Relaxed structures: amorphous Si53B29Ti18 oxide

A learned potential made each cell by melting and quenching, and DFT then relaxed it at 0 K.

A cell of the glass, with its volume free (B10O63Si18Ti6), relaxed in r2SCAN+rVV10:
97
Lattice="11.2915 0 0 0 11.2915 0 0 0 11.2915" pbc="T T T"
B 7.061 4.115 0.078
O 8.667 9.137 0.346
Si 11.143 5.769 0.446
O 5.543 8.724 0.645
O 10.782 10.411 0.566
O 0.669 7.122 0.657
O 0.118 1.994 1.035
O 3.289 7.431 0.996
O 9.635 5.842 1.074
O 0.628 4.572 1.21
O 7.493 4.274 1.343
Si 1.847 7.647 1.641
B 5.688 9.626 1.648
O 1.523 9.192 1.915
Si 0.082 3.282 2.023
Si 8.835 4.818 2.065
O 4.592 10.359 2.093
O 6.884 9.828 2.246
Ti 0.126 10.302 2.342
O 9.83 3.591 2.428
O 10.404 8.532 2.793
Ti 8.582 9.442 2.789
O 9.561 10.867 2.887
O 1.834 6.708 2.991
O 1.137 0.269 3.175
O 1.003 3.042 3.316
O 8.313 5.511 3.439
Si 4.189 10.659 3.614
B 10.987 8.214 3.989
O 3.738 0.928 4.055
O 3.111 9.576 4.071
B 2.087 6.4 4.279
Ti 1.222 1.625 4.395
O 8.263 8.887 4.516
O 0.573 9.171 4.511
O 10.723 7.036 4.599
O 5.45 10.713 4.696
O 8.048 3.313 4.872
Si 8.025 4.915 4.921
O 10.844 1.354 5.02
O 2.109 5.257 4.987
O 6.065 2.055 5.107
Si 4.96 0.89 5.242
B 7.437 2.137 5.164
O 2.319 7.449 5.231
Si 2.088 9.088 5.209
O 8.182 1.055 5.502
O 6.605 5.436 5.54
O 9.197 5.375 5.938
Si 9.71 0.702 5.95
O 2.094 2.099 5.984
O 9.782 10.389 6.02
Si 10.192 6.633 6.087
Si 8.686 9.206 6.05
O 2.398 9.674 6.64
O 4.299 0.888 6.701
Ti 1.986 6.1 6.748
O 9.388 7.887 6.703
O 0.187 6.264 6.972
O 7.452 9.591 7.012
Ti 5.877 5.682 7.168
Si 2.949 1.605 7.253
O 4.051 5.194 7.305
O 9.992 1.21 7.453
O 6.234 7.334 7.697
O 2.605 7.36 7.78
O 5.021 9.641 7.979
Si 6.45 8.92 8.083
O 1.995 0.761 8.217
O 3.562 2.778 8.219
O 10.663 3.677 8.228
O 1.806 4.75 8.328
Ti 3.311 8.997 8.334
O 8.204 2.831 8.351
O 6.628 4.581 8.364
Si 9.75 2.351 8.522
Si 3.403 4.319 8.54
B 7.579 3.836 9.013
Si 0.477 4.3 9.217
B 1.844 0.008 9.349
O 2.288 10.03 9.411
O 7.166 8.948 9.576
O 4.046 8.064 9.8
O 9.396 10.004 9.804
O 10.156 1.798 9.996
O 3.839 4.814 9.987
O 1.096 3.129 10.141
O 11.138 5.467 10.131
B 8.265 9.307 10.248
O 7.941 4.088 10.317
O 1.233 0.54 10.446
Si 0.321 1.817 10.739
B 4.951 5.003 10.779
O 5.725 3.924 11.087
O 5.314 6.232 11.22
B 9.793 9.913 11.156
Si 4.513 7.669 11.262

A cell of the glass, with its volume free (B10O65Si19Ti6), relaxed in r2SCAN+rVV10:
100
Lattice="11.4347 0 0 0 11.4347 0 0 0 11.4347" pbc="T T T"
Ti 8.521 9.287 0.069
O 3.227 2.045 0.189
B 4.753 5.384 0.274
O 6.05 4.937 0.45
O 10.657 5.281 0.474
O 3.686 4.709 0.776
O 2.763 7.859 0.921
Si 8.38 1.86 1.389
O 0.965 3.223 1.418
O 9.979 2.06 1.523
Ti 2.783 3.217 1.46
O 7.526 3.164 1.788
Si 6.882 4.637 1.806
O 8.17 5.631 1.913
O 8.685 8.965 1.859
Ti 9.949 5.581 2.114
O 7.85 0.704 2.404
Si 11.155 2.771 2.362
Si 2.729 8.014 2.494
O 3.166 2.089 2.896
O 2.981 9.585 2.861
O 10.511 4.133 3.03
O 5.902 4.842 3.064
O 10.141 7.13 3.115
O 4.029 7.236 3.216
O 1.38 7.469 3.15
Si 9.251 8.512 3.286
O 2.87 4.499 3.424
O 0.294 1.741 3.465
B 7.94 0.936 3.748
O 10.438 9.484 3.836
B 4.976 7.974 3.926
B 3.662 9.973 3.984
O 9.093 1.544 4.222
Si 3.069 3.017 4.216
Ti 4.48 5.115 4.179
O 6.076 7.271 4.254
O 4.799 9.265 4.333
Ti 0.274 8.284 4.404
O 8.169 8.32 4.478
O 6.925 0.61 4.599
O 3.151 10.954 4.791
O 4.479 3.41 4.904
Si 0.612 1.704 5.046
B 7.111 7.718 5.072
O 1.454 9.375 5.216
B 1.861 10.682 5.201
O 1.897 2.677 5.278
O 0.986 0.219 5.556
B 9.457 1.68 5.552
O 4.063 5.865 5.8
O 10.97 7.391 5.79
O 10.712 2.124 5.869
Si 7.058 0.775 6.217
O 7.005 7.476 6.391
O 8.562 1.345 6.518
O 5.999 1.774 6.906
O 6.861 10.744 6.859
Si 4.188 5.587 7.392
Si 10.919 7.716 7.373
O 5.256 4.411 7.73
O 11.223 9.276 7.657
Si 6.399 7.377 7.894
O 4.837 6.974 7.965
O 9.45 7.514 8.001
O 4.496 10.227 7.979
O 2.758 5.276 8.095
O 0.542 6.724 8.063
Si 6.1 10.284 8.197
Ti 5.984 2.869 8.346
O 1.958 9.793 8.354
B 0.613 10.008 8.451
O 6.614 8.815 8.591
O 7.279 6.338 8.757
O 7.696 2.796 9.02
Si 1.531 5.858 8.98
Si 3.334 10.125 9.11
O 9.593 0.83 9.25
Si 8.752 6.784 9.261
O 0.098 10.92 9.314
O 6.448 11.294 9.415
O 4.808 2.256 9.544
O 9.594 5.47 9.555
O 0.676 4.689 9.725
B 10.265 11.193 9.762
O 3.238 0.109 9.867
Si 8.841 2.095 9.931
O 2.115 6.865 10.088
O 3.727 8.951 10.165
O 10.023 3.121 10.379
Si 10.637 4.613 10.416
Si 4.148 1.219 10.61
O 8.662 7.744 10.571
O 9.716 10.405 10.751
B 6.264 11.108 10.785
Si 3.325 7.555 10.877
O 4.606 6.568 11.011
O 8.104 1.508 11.275
O 5.333 0.433 11.427
O 6.922 10.096 11.409

A cell of the glass, with its volume free (B10O65Si18Ti7), relaxed in r2SCAN+rVV10:
100
Lattice="11.3273 0 0 0 11.3273 0 0 0 11.3273" pbc="T T T"
O 2.659 10.02 0.057
O 9.695 4.422 0.174
O 5.273 7.996 0.236
O 6.1 0.973 0.428
Si 11.217 3.862 0.382
O 8.491 11.148 0.457
O 8.385 2.471 0.612
Si 10.047 10.698 0.616
Si 7.614 1.081 1.003
O 10.202 9.185 1.202
B 2.561 9.604 1.367
O 10.735 0.458 1.616
O 3.367 6.684 1.591
Si 4.516 7.836 1.653
O 0.194 3.358 1.891
O 3.716 9.222 2.002
O 1.355 9.546 2.004
O 0.468 7.083 2.087
Si 0.009 8.636 2.228
O 7.513 1.107 2.615
Ti 11.016 1.808 2.767
Ti 2.054 6.483 2.829
O 5.586 7.493 2.793
B 8.091 1.92 3.552
O 9.452 2.108 3.569
O 10.691 8.8 3.701
O 2.282 4.969 3.794
O 8.11 9.331 3.891
O 0.74 1.155 4.086
B 5.73 7.229 4.135
O 2.403 7.657 4.115
O 7.317 2.566 4.45
Si 9.391 8.647 4.624
B 6.924 9.363 4.577
O 5.338 6.066 4.72
O 6.298 8.191 4.913
O 9.106 7.105 5.015
O 6.417 10.534 5.037
O 3.021 2.987 5.233
O 1.169 10.075 5.222
Si 2.305 4.416 5.304
Si 0.829 0.312 5.466
O 4.537 0.908 5.474
Ti 2.383 8.796 5.542
O 7.894 4.934 5.632
O 3.954 9.658 5.693
Si 7.312 3.423 5.816
O 0.773 4.436 5.821
Si 5.084 10.79 5.916
O 9.565 9.404 6.024
Si 3.383 1.762 6.199
O 5.737 3.614 6.163
O 10.768 0.408 6.302
Si 8.593 6.242 6.285
O 2.027 0.895 6.361
Ti 5.114 5.339 6.391
O 3.168 5.201 6.491
O 8.273 2.689 6.909
O 1.915 7.888 7.034
Si 9.788 10.638 7.004
O 9.847 5.772 7.192
O 4.524 7.105 7.199
O 8.379 0.065 7.317
O 7.651 7.122 7.295
Ti 0.001 4.81 7.4
O 5.436 10.838 7.508
O 3.781 2.106 7.736
O 6.183 5.404 7.924
Si 8.364 1.523 8.031
Ti 3.023 6.763 7.976
O 11.202 3.263 8.222
B 6.675 6.655 8.161
O 10.458 10.023 8.324
O 1.173 5.608 8.565
B 4.868 10.554 8.687
O 3.484 10.834 8.922
O 9.69 1.451 8.972
O 7.086 1.8 9
O 1.15 1.064 9.07
O 6.261 7.409 9.232
Ti 2.897 1.738 9.273
Si 11.177 2.019 9.263
O 1.18 9.477 9.294
B 11.271 10.089 9.396
O 3.591 8.344 9.489
O 2.374 3.402 9.654
O 3.292 5.863 9.679
O 5.555 9.902 9.675
B 6.894 2.899 9.808
Si 2.667 9.692 9.819
Si 1.989 4.95 9.875
O 7.915 3.811 10.04
Si 5.227 8.335 10.002
O 5.733 2.96 10.512
O 10.857 10.679 10.552
O 3.974 1.384 10.735
O 11.252 2.53 10.786
B 5.247 1.758 11.016
B 8.655 3.584 11.17
O 0.999 4.955 11.182

A cell of the glass, with its volume free (B10O65Si19Ti6), relaxed in r2SCAN+rVV10:
100
Lattice="11.2989 0 0 0 11.2989 0 0 0 11.2989" pbc="T T T"
B 1.509 5.229 0.048
Si 9.489 8.62 0.106
O 7.971 3.294 0.21
O 3.415 9.532 0.324
O 5.391 7.816 0.354
O 5.372 3.691 0.576
O 7.043 5.775 0.585
O 3.069 1.742 0.678
O 10.877 2.968 0.673
O 5.879 0.957 0.768
O 10.57 0.266 0.958
Si 6.868 4.216 0.96
O 2.095 4.677 1.143
Si 4.697 9.026 1.172
B 6.496 11.274 1.495
O 5.889 10.052 1.551
Si 10.949 1.703 1.653
O 9.77 8.623 1.685
B 2.508 1.66 1.925
O 7.698 0.216 2.092
O 1.17 1.557 2.186
O 7.202 4.074 2.518
O 4.022 8.585 2.569
Si 2.281 5.066 2.696
O 9.778 1.834 2.781
O 1.253 9.001 2.811
O 2.367 6.634 2.971
O 3.339 1.677 3.051
Ti 10.714 9.129 3.096
Si 8.821 0.579 3.212
O 3.614 4.303 3.22
Si 2.59 8.208 3.264
O 9.863 10.661 3.433
O 0.964 4.447 3.453
Si 3.975 2.872 3.907
O 5.574 2.698 4.03
Si 6.731 3.848 4.018
O 10.066 8.014 4.384
O 8.025 0.776 4.623
O 6.103 5.201 4.628
B 0.849 4.445 4.808
O 2.933 8.544 4.818
O 8.033 3.511 4.903
O 5.705 10.254 4.872
O 3.375 2.978 5.445
O 11.118 3.745 5.381
O 1.84 5.096 5.537
Ti 4.584 8.951 5.486
O 5.582 7.488 5.645
O 11.087 9.946 5.613
Ti 7.191 10.866 5.707
Si 9.863 8.86 5.758
O 8.404 9.543 5.876
O 1.197 0.985 6.004
Si 5.742 5.937 6.005
B 8.087 3.226 6.237
Si 3.056 4.378 6.327
B 10.338 4.196 6.409
O 4.33 5.325 6.543
Si 0.572 10.91 6.621
O 6.966 2.788 6.896
O 9.269 3.468 6.893
O 10.658 5.402 6.928
O 6.933 5.776 7.089
O 10.114 7.979 7.055
Ti 2.252 1.867 7.246
O 4.316 9.426 7.197
O 1.79 10.092 7.323
O 6.681 0.105 7.377
O 3.632 0.703 7.451
O 2.548 3.653 7.665
O 10.789 11.292 7.797
Si 10.389 6.647 7.897
Si 3.277 10.459 7.857
Ti 6.539 1.658 8.273
O 1.144 1.488 8.625
Si 7.501 5.825 8.601
O 9.018 6.381 8.725
O 0.461 6.916 8.716
B 11.286 0.761 8.809
O 7.5 4.322 9.192
O 8.015 1.784 9.314
O 5.163 1.975 9.489
O 6.515 6.746 9.5
O 3.377 10.357 9.464
O 9.988 3.553 9.837
O 10.722 0.813 10.033
Si 8.414 3.22 9.957
O 1.605 8.939 10.147
Si 0.805 7.529 10.172
B 2.795 9.58 10.415
O 0.658 4.536 10.538
O 9.667 10.059 10.674
B 10.96 3.639 10.798
O 10.642 7.652 10.833
O 1.758 6.54 11.043
B 10.3 11.223 10.969
Si 6.724 7.126 11.067
O 7.988 8.122 11.148
Ti 4.764 2.085 11.266

A cell of the glass, with its volume free (B10O63Si18Ti6), relaxed in r2SCAN+rVV10:
97
Lattice="11.0837 0 0 0 11.0837 0 0 0 11.0837" pbc="T T T"
Si 5.79 5.616 0.079
O 1.066 10.083 0.351
O 6.571 4.385 0.742
Ti 5.027 9.808 0.887
O 4.426 0.395 1.025
B 4.144 1.756 0.96
B 0.888 5.979 1.053
O 7.039 1.448 1.173
O 5.704 6.809 1.194
O 1.85 5.099 1.44
O 10.278 8.668 1.602
O 3.826 8.848 1.749
O 10.826 6.091 1.817
Si 0.574 9.496 1.772
O 3.396 2.394 1.891
O 8.287 6.985 1.9
O 6.562 9.129 2.051
Si 6.775 7.422 2.219
Si 9.841 7.261 2.311
O 0.551 2.692 2.405
Ti 2.105 3.608 2.428
O 1.64 8.49 2.496
O 9.222 1.332 2.653
Si 7.596 1.444 2.68
B 2.95 8.724 2.806
O 0.398 10.71 2.815
B 7.235 9.92 3.043
O 6.865 0.097 3.272
Si 10.382 2.273 3.343
O 7.191 2.687 3.626
O 6.369 7.156 3.734
O 8.231 9.304 3.655
O 9.643 3.639 3.798
O 9.938 7.472 3.938
O 2.514 4.293 4.043
O 3.402 8.857 4.077
Si 0.316 10.927 4.426
O 10.96 1.387 4.595
Si 8.207 3.568 4.578
O 4.931 5.189 4.613
O 7.606 5.06 4.672
Si 9.285 8.731 4.74
Si 6.301 5.977 4.857
O 10.352 9.878 5.089
O 1.739 10.652 5.105
Si 3.546 4.63 5.253
Si 2.891 9.578 5.459
O 8.533 2.844 5.961
O 3.815 3.243 6.014
O 4.146 10.446 5.991
O 8.461 8.361 6.052
O 3.029 5.765 6.298
O 6.367 6.739 6.281
O 2.358 8.484 6.525
O 6.282 3.41 6.98
Si 7.423 7.67 7.072
Si 4.814 2.834 7.225
B 4.457 11.025 7.197
O 4.824 1.228 7.306
Ti 2.816 7.035 7.565
Ti 7.936 2.791 7.71
O 6.602 8.778 7.938
O 8.689 1.126 8.083
O 8.347 6.837 8.098
O 4.455 10.251 8.325
O 4.356 7.542 8.359
O 9.123 3.958 8.473
O 1.574 0.074 8.631
O 4.149 3.483 8.555
Si 5.188 8.884 8.739
O 0.899 2.397 8.774
B 0.676 1.072 8.866
O 1.85 6.062 8.868
B 9.226 0.418 9.068
O 10.58 0.537 9.425
O 6.878 2.622 9.357
O 1.878 8.293 9.375
O 10.304 8.965 9.449
Si 8.143 6.758 9.699
Ti 0.834 9.774 9.663
B 1.12 3.338 9.758
B 1.586 6.989 9.828
O 8.529 10.528 9.768
O 6.628 6.227 9.923
B 9.03 9.259 9.876
Si 9.627 4.246 9.979
Si 3.876 3.628 10.11
O 0.15 4.178 10.174
O 8.231 8.252 10.343
O 2.315 3.377 10.411
O 9.235 5.783 10.354
O 5.318 9.075 10.37
O 4.342 5.095 10.653
O 4.661 2.451 10.963
O 8.969 3.206 11.029
Ti 7.177 2.831 11.052
O 1.079 6.833 11.075

A cell of the glass, with its volume free (B10O63Si18Ti6), relaxed in r2SCAN+rVV10:
97
Lattice="10.9369 0 0 0 10.9369 0 0 0 10.9369" pbc="T T T"
Si 7.149 9.987 0.062
O 1.259 3.289 0.533
O 10.913 10.035 0.459
O 9.042 1.124 0.569
O 7.052 2.99 0.636
Si 0.64 8.569 0.571
O 4.223 6.748 1.006
Ti 4.781 8.512 1.05
O 10.401 7.64 1.205
O 1.904 8.827 1.606
O 7.512 9.806 1.634
B 2.004 3.476 1.665
O 6.247 5.026 1.891
Si 6.896 3.577 2.114
O 2.621 2.348 2.169
Si 5.21 6.204 2.193
O 2.128 4.689 2.308
O 6.077 7.615 2.265
O 4.706 9.775 2.296
O 8.37 3.659 2.773
Ti 9.801 7.718 2.935
O 1.047 0.003 3.047
O 5.997 2.608 3.062
Si 1.538 9.396 3.11
Ti 6.827 9.255 3.24
O 9.99 1.642 3.429
B 3.24 2.262 3.399
O 4.327 5.771 3.463
O 9.733 6.049 3.517
Si 2.956 4.917 3.716
O 0.313 8.471 3.654
O 3.683 1.026 3.815
O 8.367 8.554 3.776
O 6.277 0.103 4.036
Si 9.046 2.824 3.983
O 2.785 9.248 4.098
Si 0.279 0.888 4.158
O 3.394 3.401 4.168
Ti 4.28 10.288 4.208
Si 6.348 1.693 4.377
O 5.511 8.691 4.529
O 1.102 2.112 4.822
O 7.864 2.089 4.816
O 2.1 5.72 4.799
O 9.84 3.878 4.918
Si 9.674 5.484 5.04
O 10.769 10.822 5.334
O 5.382 2.081 5.618
O 8.151 5.789 5.573
O 10.76 6.285 5.916
B 1.568 2.392 6.075
Ti 1.548 6.857 6.176
O 4.37 10.156 6.155
O 4.053 6.894 6.281
O 0.991 8.6 6.344
Ti 5.519 8.425 6.386
O 2.631 1.669 6.507
O 4.921 4.583 6.473
B 4.969 5.935 6.462
Si 0.053 9.892 6.64
B 7.613 6.269 6.711
O 6.246 6.558 6.697
O 7.187 9.155 6.689
Si 5.421 3.094 6.883
O 0.991 3.342 6.897
B 8.167 10.029 7.061
O 9.478 9.6 7.155
O 7.783 0.406 7.324
O 6.984 3.04 7.319
O 9.638 2.271 7.355
B 4.284 10.057 7.549
O 9.713 4.778 7.67
O 0.953 10.722 7.716
Si 8.103 1.931 7.767
Si 10.624 3.463 7.857
O 1.728 6.42 7.937
O 8.263 6.577 7.856
Si 3.208 1.531 8.017
O 4.749 8.877 8.013
O 4.407 2.632 8.089
B 9.461 6.009 8.203
O 3.893 0.115 8.352
B 0.857 0.65 8.766
O 1.908 1.519 9.018
O 10.275 6.652 9.067
Si 0.943 6.582 9.342
O 8.079 2.142 9.353
O 0.111 3.487 9.417
O 10.637 0.69 9.472
O 1.267 7.966 10.145
O 8.562 9.915 10.154
O 1.318 5.344 10.314
B 0.896 4.043 10.397
Si 9.803 10.904 10.634
O 5.968 8.92 10.675
O 6.557 0.548 10.778
Si 7.671 1.73 10.828
